Relaxed structures: R-3m CaCN2(01-12) on I41/a SrAu2O4(112)

3 cells of CaCN2(01-12) on 1 of SrAu2O4(112), with [20-2-1] along [11-1]; the film is strained by +3.6% and −4.3% in the plane and +1.2% along its normal. The learned potential PET-MAD placed the film on the substrate, for up to three pairs of terminations. DFT then relaxed up to 6 Å on each side of the interface, with the rest of the substrate held and the rest of the film rigid, and the same atoms of each slab alone.

The interface (24 Au, 21 C, 21 Ca, 42 N, 48 O and 12 Sr atoms), relaxed in r2SCAN+rVV10:
168
Lattice="6.7145 0 0 0 8.7336 0 0 0 53.76" pbc="T T F"
O 3.777 4.119 7.216
Au 2.612 5.666 7.526
O 4.522 0.526 7.838
O 6.043 6.73 8.064
Sr 2.648 2.082 8.64
Sr 5.796 4.288 8.704
O 1.689 4.522 8.842
Au 1.005 7.515 8.751
Au 4.366 7.584 8.76
O 0.126 1.968 9.001
O 2.679 8.35 9.51
O 4.193 5.892 9.945
O 4.532 2.78 10.327
Au 5.749 1.173 10.421
Au 2.314 5.421 10.531
O 0.119 8.263 10.541
O 0.448 4.975 11.079
O 2.073 2.492 11.353
Sr 2.096 0.029 12.039
O 4.679 0.346 11.965
Sr 5.44 6.606 12.047
Au 0.389 3.276 12.118
Au 3.75 3.277 12.097
O 2.838 6.275 12.252
O 5.427 4.071 12.871
O 0.318 1.599 13.214
O 0.702 7.134 13.663
Au 5.168 1.092 13.762
Au 1.81 5.459 13.762
O 2.918 3.783 13.862
O 3.303 0.584 14.311
O 4.908 6.846 14.653
O 0.793 4.662 15.301
Sr 1.552 2.183 15.421
Sr 4.909 4.367 15.421
Au 3.23 7.642 15.421
Au 6.588 7.642 15.421
O 5.667 1.888 15.54
O 1.553 8.438 16.189
O 3.158 5.966 16.531
O 3.542 2.767 16.98
Au 4.65 1.092 17.079
Au 1.293 5.459 17.079
O 5.758 8.15 17.179
O 6.143 4.951 17.628
O 1.033 2.479 17.97
O 3.633 0.295 18.619
Sr 1.034 0 18.738
Au 2.713 3.275 18.738
Au 6.07 3.275 18.738
Sr 4.392 6.55 18.738
O 1.793 6.255 18.858
O 4.393 4.071 19.506
O 5.998 1.599 19.848
O 6.382 7.134 20.297
Au 4.133 1.092 20.397
Au 0.776 5.459 20.397
O 1.884 3.783 20.496
O 2.268 0.584 20.945
O 3.873 6.846 21.288
O 6.504 4.703 22
Au 2.183 7.634 22.023
Au 5.54 7.646 22.013
Sr 0.52 2.222 22.05
Sr 3.913 4.383 22.057
O 4.649 1.954 22.16
O 0.492 8.449 22.737
O 2.14 5.96 23.136
Au 3.557 1.112 23.622
O 2.482 2.825 23.701
O 4.665 8.171 23.727
Au 0.322 5.471 23.812
O 5.18 4.919 24.365
O 0.027 2.435 24.661
O 2.355 0.098 24.815
Sr 3.376 6.455 25.218
Sr 6.615 8.642 25.191
Au 5.094 3.204 25.445
Au 1.67 3.174 25.519
O 0.874 6.256 25.605
O 3.399 3.983 26.226
O 5.028 1.536 26.515
Au 2.7 0.571 26.684
O 5.257 7.324 27.063
N 0.913 3.613 27.479
Ca 0.525 6.141 27.831
C 6.647 3.251 28.166
Ca 3.212 3.281 28.398
N 5.016 6.772 28.391
Ca 5.233 0.496 28.512
C 3.868 6.262 28.541
N 2.849 0.919 28.726
N 2.821 5.741 28.78
C 1.764 0.31 28.857
N 5.728 3.011 28.926
N 0.721 8.449 29.035
N 2.826 3.226 30.829
N 0.522 6.018 30.917
N 5.009 0.358 30.989
C 1.843 2.694 31.346
Ca 5.203 2.736 31.393
Ca 2.809 5.589 31.403
C 6.205 5.578 31.396
Ca 0.588 8.418 31.431
C 4 8.549 31.428
N 0.859 2.172 31.867
N 5.158 5.126 31.876
N 2.99 8.001 31.866
N 4.862 2.461 33.776
N 2.624 5.372 33.776
N 0.386 8.284 33.776
Ca 0.508 2.009 34.327
C 3.864 2.011 34.328
C 1.626 4.923 34.328
Ca 4.984 4.92 34.327
Ca 2.746 7.831 34.327
C 6.102 7.834 34.328
N 2.866 1.561 34.88
N 0.628 4.473 34.88
N 5.104 7.384 34.88
N 0.306 1.682 36.731
N 4.783 4.593 36.731
N 2.545 7.504 36.731
Ca 2.667 1.23 37.282
C 6.023 1.232 37.284
Ca 0.429 4.141 37.282
C 3.785 4.144 37.284
C 1.547 7.055 37.284
Ca 4.905 7.052 37.282
N 5.025 0.782 37.836
N 2.787 3.693 37.836
N 0.549 6.605 37.836
N 2.466 0.903 39.687
N 0.228 3.814 39.687
N 4.704 6.725 39.687
C 1.468 0.453 40.239
Ca 4.826 0.451 40.238
Ca 2.588 3.362 40.238
C 5.944 3.365 40.239
Ca 0.35 6.273 40.238
C 3.706 6.276 40.239
N 0.47 0.003 40.791
N 4.946 2.914 40.791
N 2.708 5.826 40.791
N 4.538 0.264 42.674
N 2.3 3.175 42.674
N 0.062 6.087 42.674
C 1.292 2.675 43.16
Ca 4.648 2.676 43.215
Ca 2.41 5.587 43.215
C 5.768 5.586 43.16
Ca 0.172 8.499 43.215
C 3.53 8.498 43.16
N 0.285 2.177 43.648
N 4.761 5.088 43.648
N 2.523 7.999 43.648
N 4.461 2.551 45.716
N 2.223 5.462 45.716
N 6.699 8.373 45.716
Ca 0.113 2.059 46.044
Ca 4.59 4.971 46.044
Ca 2.351 7.882 46.044
C 3.417 2.022 46.123
C 1.178 4.933 46.123
C 5.655 7.844 46.123
N 2.386 1.498 46.5
N 0.148 4.409 46.5
N 4.624 7.321 46.5

The strained slab of R-3m CaCN2(01-12) alone (21 C, 21 Ca and 42 N atoms), relaxed in r2SCAN+rVV10:
84
Lattice="6.7145 0 0 0 8.7336 0 0 0 32" pbc="T T F"
N 2.93 0.969 6.843
N 0.692 3.88 6.843
N 5.168 6.792 6.843
C 1.895 0.446 7.216
C 6.371 3.358 7.216
C 4.133 6.269 7.216
Ca 5.198 0.407 7.267
Ca 2.96 3.318 7.267
Ca 0.722 6.23 7.267
N 5.32 2.826 7.603
N 3.082 5.737 7.603
N 0.844 8.649 7.603
N 5.044 0.295 9.656
N 2.806 3.206 9.655
N 0.568 6.117 9.655
C 1.794 2.708 10.139
Ca 5.155 2.71 10.085
Ca 2.917 5.621 10.085
C 6.27 5.619 10.139
Ca 0.679 8.533 10.085
C 4.032 8.531 10.139
N 0.781 2.208 10.619
N 5.257 5.119 10.619
N 3.019 8.03 10.619
N 4.856 2.467 12.496
N 2.618 5.378 12.496
N 0.38 8.289 12.496
Ca 0.502 2.015 13.047
C 3.858 2.017 13.048
C 1.62 4.928 13.048
Ca 4.978 4.926 13.047
Ca 2.74 7.837 13.047
C 6.096 7.84 13.048
N 2.86 1.567 13.6
N 0.622 4.478 13.6
N 5.098 7.39 13.6
N 0.301 1.688 15.451
N 4.777 4.599 15.451
N 2.539 7.51 15.451
Ca 2.661 1.236 16.002
C 6.017 1.238 16.004
Ca 0.423 4.147 16.002
C 3.779 4.149 16.004
C 1.541 7.061 16.004
Ca 4.899 7.058 16.002
N 5.019 0.788 16.556
N 2.781 3.699 16.556
N 0.543 6.611 16.556
N 2.46 0.909 18.407
N 0.222 3.82 18.407
N 4.698 6.731 18.407
C 1.462 0.459 18.959
Ca 4.82 0.456 18.958
Ca 2.582 3.368 18.958
C 5.938 3.37 18.959
Ca 0.344 6.279 18.958
C 3.7 6.282 18.959
N 0.464 0.009 19.511
N 4.94 2.92 19.511
N 2.702 5.831 19.511
N 4.532 0.27 21.394
N 2.294 3.181 21.394
N 0.056 6.092 21.394
C 1.286 2.681 21.88
Ca 4.643 2.682 21.935
Ca 2.404 5.593 21.935
C 5.762 5.592 21.88
Ca 0.166 8.504 21.935
C 3.524 8.503 21.88
N 0.279 2.183 22.368
N 4.755 5.094 22.368
N 2.517 8.005 22.368
N 4.455 2.557 24.436
N 2.217 5.468 24.436
N 6.693 8.379 24.436
C 3.411 2.027 24.843
Ca 0.107 2.065 24.764
C 1.173 4.939 24.843
Ca 4.584 4.977 24.764
C 5.649 7.85 24.843
Ca 2.345 7.888 24.764
N 2.38 1.504 25.22
N 0.142 4.415 25.22
N 4.618 7.326 25.22
